Relaxed structures: Fd-3m Ge(111) on Fm-3m Mg2Sn(111)

4 cells of Ge(111) on 3 of Mg2Sn(111), with [1-10] along [1-21]; the film is strained by +3.1% and +3.1% in the plane and −1.5% along its normal. The learned potential PET-MAD placed the film on the substrate, for up to three pairs of terminations. DFT then relaxed up to 6 Å on each side of the interface, with the rest of the substrate held and the rest of the film rigid, and the same atoms of each slab alone.

The interface (Ge56H4Mg36Sn18), relaxed in r2SCAN+rVV10:
114
Lattice="0 8.2516 0 -7.1461 -4.1258 0 0 0 60.48" pbc="T T F"
Mg -4.762 -0.001 7.626
Mg -7.144 4.125 7.626
Mg -2.38 4.125 7.626
Sn -2.382 1.374 8.276
Sn -4.764 5.499 8.276
Sn 0 5.499 8.276
Mg -7.143 -1.377 9.364
Mg -4.761 2.749 9.364
Mg -2.379 6.875 9.364
Mg -7.143 1.374 11.248
Mg -2.379 1.374 11.248
Mg -4.761 5.5 11.248
Sn -2.382 -1.375 12.254
Sn -4.764 2.75 12.254
Sn 0 2.751 12.254
Mg -4.764 0 13.227
Mg 0 0 13.227
Mg -2.382 4.126 13.227
Mg -2.382 -1.375 15.172
Mg -4.764 2.75 15.172
Mg 0 2.751 15.172
Sn -4.764 0 16.144
Sn 0 0 16.144
Sn -2.382 4.126 16.144
Mg -4.764 -2.751 17.116
Mg -2.382 1.375 17.116
Mg 0 5.501 17.116
Mg -4.764 0 19.061
Mg 0 0 19.061
Mg -2.382 4.126 19.061
Sn -4.764 -2.751 20.034
Sn -2.382 1.375 20.034
Sn 0 5.501 20.034
Mg -2.382 -1.375 21.006
Mg -4.764 2.75 21.006
Mg 0 2.751 21.006
Mg -4.764 -2.751 22.951
Mg -2.382 1.375 22.951
Mg 0 5.501 22.951
Sn -2.382 -1.375 23.924
Sn -4.764 2.75 23.924
Sn 0 2.75 23.924
Mg -4.76 -0.005 24.889
Mg -2.381 4.127 24.885
Mg -0.003 8.245 24.852
Mg -7.117 -1.365 26.921
Mg -2.416 -1.37 26.919
Mg -4.759 2.708 26.918
Sn -0.001 8.23 27.688
Sn -2.377 4.123 27.751
Sn -4.766 -0.012 28.201
Mg -2.246 1.427 28.723
Mg -4.778 5.338 28.736
Mg -0.114 5.568 28.744
Ge -4.765 0.004 31.069
Ge -1.195 2.031 31.091
Ge -4.814 4.117 31.105
Ge -1.183 6.222 31.13
Ge -3.568 2.104 31.909
Ge -0.033 4.113 31.879
Ge -3.564 6.165 31.89
Ge -0.005 0.021 31.974
Ge -3.574 -2.057 34.37
Ge -0.022 -0.012 34.426
Ge -3.615 2.053 34.381
Ge -0.006 4.101 34.363
Ge -2.392 4.121 35.141
Ge -5.951 -2.067 35.161
Ge -2.401 0.012 35.166
Ge -5.981 2.052 35.166
Ge -5.963 -2.057 37.623
Ge -2.39 0.006 37.623
Ge -5.963 2.069 37.623
Ge -2.39 4.132 37.623
Ge -4.77 0.005 38.389
Ge -1.197 2.068 38.389
Ge -4.77 4.13 38.389
Ge -1.197 6.193 38.389
Ge -4.772 0.006 40.842
Ge -1.199 2.069 40.842
Ge -4.772 4.132 40.842
Ge -1.199 6.195 40.842
Ge -3.579 -2.058 41.609
Ge -0.006 0.005 41.609
Ge -3.579 2.068 41.609
Ge -0.006 4.13 41.609
Ge -3.581 -2.057 44.061
Ge -0.008 0.006 44.061
Ge -3.581 2.069 44.061
Ge -0.008 4.132 44.061
Ge -5.961 -2.058 44.828
Ge -2.388 0.005 44.828
Ge -5.961 2.068 44.828
Ge -2.388 4.13 44.828
Ge -5.965 -2.061 47.28
Ge -2.392 0.002 47.28
Ge -5.965 2.065 47.28
Ge -2.392 4.128 47.28
Ge -4.774 0.002 48.053
Ge -1.201 2.065 48.053
Ge -4.774 4.128 48.053
Ge -1.201 6.191 48.053
Ge -4.783 0.001 50.503
Ge -1.21 2.064 50.503
Ge -4.783 4.127 50.503
Ge -1.21 6.19 50.503
Ge -3.592 -2.062 51.232
Ge -0.018 0.001 51.232
Ge -3.592 2.064 51.232
Ge -0.018 4.127 51.232
H -3.595 -2.065 52.777
H -0.022 -0.002 52.777
H -3.595 2.061 52.777
H -0.022 4.124 52.777

The strained slab of Fd-3m Ge(111) alone (Ge56H4), relaxed in r2SCAN+rVV10:
60
Lattice="0 8.2516 0 -7.1461 -4.1258 0 0 0 35.84" pbc="T T F"
Ge -4.977 0.002 6.887
Ge -4.977 4.128 6.887
Ge -1.521 2.11 7.814
Ge -1.52 6.236 7.814
Ge -3.97 -2.06 7.979
Ge -3.97 2.066 7.979
Ge -0.112 0.047 8.068
Ge -0.112 4.173 8.068
Ge -3.548 2.018 10.486
Ge -3.548 6.144 10.486
Ge -0.026 4.062 10.562
Ge -0.026 8.188 10.562
Ge -5.947 -2.118 11.306
Ge -2.398 -0.039 11.327
Ge -5.947 2.008 11.306
Ge -2.398 4.087 11.327
Ge -5.976 -2.087 13.78
Ge -2.402 -0.024 13.78
Ge -5.976 2.039 13.78
Ge -2.402 4.102 13.78
Ge -4.783 -0.025 14.547
Ge -1.21 2.038 14.547
Ge -4.783 4.101 14.547
Ge -1.21 6.164 14.547
Ge -4.785 -0.024 16.999
Ge -1.212 2.039 16.999
Ge -4.785 4.102 16.999
Ge -1.212 6.165 16.999
Ge -3.592 2.038 17.766
Ge -0.019 4.101 17.766
Ge -3.592 6.164 17.766
Ge -0.019 8.227 17.766
Ge -3.594 2.039 20.218
Ge -0.02 4.102 20.218
Ge -3.594 6.165 20.218
Ge -0.02 8.228 20.218
Ge -5.974 -2.088 20.985
Ge -2.401 -0.025 20.985
Ge -5.974 2.038 20.985
Ge -2.401 4.101 20.985
Ge -5.978 -2.091 23.437
Ge -2.405 -0.028 23.437
Ge -5.978 2.035 23.437
Ge -2.405 4.098 23.437
Ge -4.786 -0.028 24.211
Ge -1.213 2.035 24.211
Ge -4.786 4.098 24.211
Ge -1.213 6.161 24.211
Ge -4.796 -0.029 26.661
Ge -1.223 2.034 26.661
Ge -4.796 4.097 26.661
Ge -1.223 6.16 26.661
Ge -3.604 2.034 27.39
Ge -0.031 4.097 27.39
Ge -3.604 6.16 27.39
Ge -0.031 8.223 27.39
H -3.608 2.031 28.934
H -0.035 4.094 28.934
H -3.608 6.157 28.934
H -0.035 8.22 28.934
